Relaxed structures: In0.9375Ga0.0625As/In0.5625Al0.4375As0.875P0.125 on InAs(001)

Each layer is strained to the substrate's lattice, and an alloy is one quasirandom cell.

Bulk In0.5625Al0.4375As0.875P0.125, strained in its (001) plane (7 Al, 14 As, 9 In and 2 P atoms), relaxed in r2SCAN+rVV10:
32
Lattice="8.6069 0 0 0 8.6069 0 0 0 11.2569" pbc="T T T"
In 8.568 8.535 0.616
Al 4.343 8.568 0.638
In 4.378 4.351 0.685
In 8.529 4.391 0.657
As 2.247 8.599 1.953
As 2.143 4.309 2.095
As 6.359 8.486 2.079
P 6.46 4.421 2.21
In 2.163 2.099 3.531
In 6.443 2.146 3.504
In 2.169 6.504 3.541
Al 6.438 6.454 3.505
As 4.423 6.549 4.943
As 8.489 6.56 4.911
As 8.599 2.05 5.025
As 4.31 2.059 5.06
In 4.338 4.345 6.404
In 8.568 4.338 6.383
Al 4.344 8.565 6.385
Al 8.567 8.574 6.363
As 2.142 8.484 7.643
As 2.15 4.413 7.844
As 6.465 8.598 7.757
As 6.452 4.307 7.958
In 2.171 2.099 9.135
Al 6.446 2.103 9.136
Al 2.113 6.497 9.151
Al 6.491 6.5 9.154
P 8.599 6.464 10.362
As 4.309 6.56 10.434
As 8.495 2.157 10.486
As 4.425 2.055 10.564

A superlattice of the two layers (9 Al, 45 As, 1 Ga, 38 In and 3 P atoms), relaxed in r2SCAN:
96
Lattice="8.6069 0 0 0 8.6069 0 0 0 34.9913" pbc="T T T"
In 4.317 4.316 0.792
In 8.594 4.321 0.753
In 4.329 8.587 0.781
In 8.582 8.584 0.772
As 6.458 0.002 2.313
As 2.142 4.306 2.275
As 6.466 4.297 2.299
As 2.149 8.6 2.268
In 2.149 2.149 3.804
In 6.459 2.154 3.813
In 6.459 6.449 3.8
In 2.15 6.454 3.788
As 4.313 2.152 5.33
As 8.598 2.151 5.336
As 0.003 6.454 5.3
As 4.302 6.452 5.295
In 4.325 4.322 6.829
In 8.586 4.323 6.829
In 4.326 8.586 6.827
In 8.586 8.586 6.828
As 2.151 -0.001 8.298
As 2.152 4.304 8.299
As 6.456 4.403 8.388
As 6.457 8.507 8.388
In 2.149 2.152 9.795
In 6.459 2.152 9.797
In 2.15 6.454 9.796
Ga 6.458 6.455 9.799
As 4.402 6.456 11.203
As 8.51 6.451 11.216
As 0.002 2.158 11.303
As 4.302 2.151 11.287
In 4.322 4.324 12.754
In 8.588 4.326 12.787
In 4.319 8.587 12.757
In 8.593 8.586 12.766
As 6.452 0.005 14.28
As 2.17 4.312 14.272
As 6.436 4.302 14.301
As 2.156 8.601 14.268
In 6.432 2.145 15.799
In 2.176 2.153 15.804
In 2.18 6.457 15.788
In 6.427 6.467 15.783
As 8.602 6.434 17.243
As 8.593 2.183 17.28
As 4.309 6.54 17.343
As 4.32 2.077 17.371
Al 4.325 8.594 18.719
In 8.581 8.596 18.715
In 4.361 4.325 18.804
In 8.542 4.331 18.811
As 2.252 0.002 20.06
As 6.351 8.515 20.148
As 2.151 4.298 20.238
P 6.448 4.398 20.318
In 6.431 2.141 21.618
In 2.169 6.511 21.638
Al 6.435 6.461 21.568
In 2.174 2.091 21.651
As 4.431 6.555 23.021
As 8.479 6.566 22.984
As 8.597 2.048 23.117
As 4.311 2.057 23.175
Al 8.563 8.571 24.439
In 8.564 4.344 24.457
In 4.34 4.355 24.486
Al 4.346 8.56 24.47
As 2.139 8.48 25.707
As 6.467 8.596 25.826
As 2.147 4.416 25.915
As 6.453 4.308 26.035
In 2.171 2.093 27.194
Al 6.447 2.097 27.196
Al 2.11 6.503 27.211
Al 6.493 6.505 27.214
P 8.598 6.478 28.41
As 8.494 2.144 28.54
As 4.31 6.573 28.479
As 4.427 2.044 28.617
In 8.527 4.395 29.928
In 8.565 8.531 29.942
In 4.38 4.357 29.953
Al 4.347 8.563 29.958
As 2.144 4.313 31.336
As 2.25 8.592 31.273
As 6.356 8.476 31.414
P 6.46 4.431 31.466
In 2.162 2.132 32.791
In 6.446 2.179 32.771
Al 6.437 6.416 32.812
In 2.171 6.468 32.823
As 4.409 6.441 34.238
As 8.504 6.461 34.195
As 8.602 2.142 34.269
As 4.309 2.157 34.295
